Relaxed structures from a DFT study of a free-standing (110) film of 6 cation layers cut from tetragonal (P42/nmc) ZrO2; indexed on a 3.6 × 3.6 × 5.2 Å cell, at +1.5% biaxial strain, bare

They can include metastable forms, forms that only their symmetry keeps from distorting, and reference structures, such as a clean host or a free molecule. Many lattices were held, and may come from another functional. Learned potentials proposed many of the starting structures, and made any amorphous part.

A bulk crystal (ZrO2), relaxed in r2SCAN+rVV10 with the lattice of the film's plane held:
{"group": "Ccce", "origin": 2, "cell": {"a": 5.052, "b": 5.16, "c": 5.282}, "sites": [["O", "8h", 0.25, 0, 0.4434], ["Zr", "4a", 0, 0.25, 0.25]]}

A film (24 O and 12 Zr atoms), relaxed in r2SCAN+rVV10:
36
Lattice="5.16 0 0 0 5.2819 0 0 0 29.2" pbc="T T F"
O 4.108 1.878 7.009
O 1.528 4.519 7.009
Zr 2.873 0.602 7.864
Zr 0.293 3.242 7.864
O 1.395 1.731 8.695
O 3.975 4.372 8.695
O 3.697 1.401 9.732
O 1.117 4.042 9.732
Zr 2.191 2.545 10.6
Zr 4.771 5.186 10.6
O 1.065 1.101 11.491
O 3.645 3.742 11.491
O 3.806 0.899 12.359
O 1.226 3.54 12.359
Zr 0.062 2.05 13.264
Zr 2.642 4.691 13.264
O 1.482 0.902 14.175
O 4.062 3.543 14.175
O 4.225 1.102 15.024
O 1.645 3.743 15.024
Zr 3.114 2.56 15.934
Zr 0.534 5.201 15.934
O 1.646 1.372 16.839
O 4.226 4.013 16.839
O 4.062 1.569 17.707
O 1.482 4.21 17.707
Zr 2.658 0.403 18.598
Zr 0.078 3.044 18.598
O 1.195 1.512 19.468
O 3.775 4.152 19.468
O 3.486 1.185 20.505
O 0.906 3.826 20.505
Zr 2.007 2.314 21.336
Zr 4.587 4.955 21.336
O 0.772 1.037 22.191
O 3.352 3.678 22.191

A film (24 O and 12 Zr atoms), relaxed in r2SCAN+rVV10 with its symmetry held:
36
Lattice="5.16 0 0 0 5.2819 0 0 0 28.7" pbc="T T F"
O 3.88 1.296 7.022
O 1.28 3.986 7.022
Zr 0 2.641 7.879
Zr 2.58 0 8.002
O 1.296 1.426 8.878
O 3.864 3.855 8.878
O 3.798 1.177 9.551
O 1.362 4.105 9.551
Zr 0 0 10.496
Zr 2.58 2.641 10.548
O 1.33 1.082 11.622
O 3.83 4.2 11.622
O 3.814 1.633 11.984
O 1.346 3.649 11.984
Zr 2.58 0 13.024
Zr 0 2.641 13.13
O 3.87 0.942 14.35
O 1.29 1.597 14.35
O 3.87 3.685 14.35
O 1.29 4.34 14.35
Zr 2.58 2.641 15.57
Zr 0 0 15.676
O 3.926 1.633 16.716
O 1.234 3.649 16.716
O 1.25 1.082 17.078
O 3.91 4.2 17.078
Zr 2.58 0 18.204
Zr 0 2.641 18.152
O 3.942 1.177 19.149
O 1.218 4.105 19.149
O 1.284 1.426 19.822
O 3.876 3.855 19.822
Zr 0 0 20.698
Zr 2.58 2.641 20.821
O 3.86 1.296 21.678
O 1.3 3.986 21.678

A film (24 O and 12 Zr atoms), relaxed in r2SCAN+rVV10:
36
Lattice="5.16 0 0 0 5.2819 0 0 0 29" pbc="T T F"
O 1.765 4.189 6.996
O 4.251 1.524 7.18
Zr 0.548 2.912 7.894
Zr 3.021 0.231 8.04
O 4.298 4.066 8.757
O 1.523 1.399 8.917
O 1.57 3.898 9.586
O 3.904 1.112 9.862
Zr 0.051 4.941 10.544
Zr 2.461 2.326 10.745
O 3.737 3.964 11.635
O 1.138 0.981 11.685
O 1.187 3.569 12.011
O 3.522 1.416 12.419
Zr 4.87 2.77 13.191
Zr 2.336 5.114 13.16
O 0.442 4.647 14.076
O 3.193 3.459 14.263
O 0.612 1.836 14.74
O 3.021 0.647 14.925
Zr 4.914 0.179 15.84
Zr 2.29 2.526 15.811
O 0.942 3.88 16.584
O 3.766 1.722 16.988
O 3.717 4.309 17.315
O 1.156 1.329 17.367
Zr 5.039 2.963 18.256
Zr 2.628 0.348 18.454
O 1.329 4.171 19.141
O 4.149 1.388 19.411
O 4.112 3.881 20.087
O 1.723 1.214 20.247
Zr 0.452 5.046 20.965
Zr 3.137 2.366 21.108
O 1.681 3.753 21.823
O 4.353 1.089 22.004
